Relaxed structures from a DFT study of the gas-phase oxidative addition Rh(MeCp) + H2 → RhH2(MeCp)

They can include metastable forms and fragments. Learned potentials proposed many of the starting structures.

A free molecule (6 C, 7 H and 1 Rh atoms, triplet), relaxed in ωB97X-D3(BJ):
14
pbc="F F F"
Rh -0.065 -0.905 1.711
C -1.787 0.454 -0.862
H -2.374 -0.46 -1.041
H -2.375 1.115 -0.208
H -1.663 0.967 -1.831
C -0.452 0.132 -0.252
C 0.331 -1.044 -0.496
H 0.035 -1.88 -1.131
C 1.586 -0.902 0.18
H 2.411 -1.614 0.157
C 1.585 0.362 0.848
H 2.408 0.783 1.424
C 0.329 0.998 0.583
H 0.031 1.993 0.916

A free molecule (6 C, 7 H and 1 Rh atoms, singlet), relaxed in ωB97X-D3(BJ):
14
pbc="F F F"
Rh -0.256 -0.694 1.769
C -0.528 -1.229 -1.531
H 0.052 -2.163 -1.496
H -0.353 -0.762 -2.515
H -1.596 -1.487 -1.469
C -0.129 -0.299 -0.42
C -0.956 0.711 0.178
H -2 0.903 -0.071
C -0.16 1.452 1.108
H -0.494 2.303 1.702
C 1.165 0.911 1.086
H 2.016 1.276 1.66
C 1.185 -0.165 0.141
H 2.056 -0.757 -0.14

A free molecule (6 C, 9 H and 1 Rh atoms, singlet), relaxed in ωB97X-D3(BJ):
16
pbc="F F F"
Rh 0.64 1.268 0.542
C -1.931 -0.203 -0.582
H -2.536 0.074 0.293
H -2.086 0.557 -1.361
H -2.294 -1.172 -0.964
C -0.481 -0.296 -0.215
C 0.051 -0.813 1.04
H -0.541 -1.066 1.919
C 1.446 -0.846 0.929
H 2.146 -1.124 1.717
C 1.813 -0.454 -0.42
H 2.831 -0.39 -0.804
C 0.642 -0.179 -1.138
H 0.572 0.129 -2.18
H 0.102 2.505 -0.241
H -0.373 2.011 1.466

An intermediate (6 C, 9 H and 1 Rh atoms, triplet), relaxed in ωB97X-D3(BJ):
16
pbc="F F F"
Rh -1.158 -0.276 0.999
C 2.168 -0.033 0.535
H 2.278 0.856 1.174
H 2.34 -0.925 1.156
H 2.962 0.001 -0.23
C 0.813 -0.072 -0.112
C 0.029 1.056 -0.497
H 0.291 2.098 -0.314
C -1.14 0.589 -1.169
H -1.934 1.211 -1.58
C -1.094 -0.832 -1.198
H -1.832 -1.487 -1.659
C 0.111 -1.249 -0.538
H 0.478 -2.272 -0.455
H -1.808 0.831 2.149
H -2.504 0.507 1.737
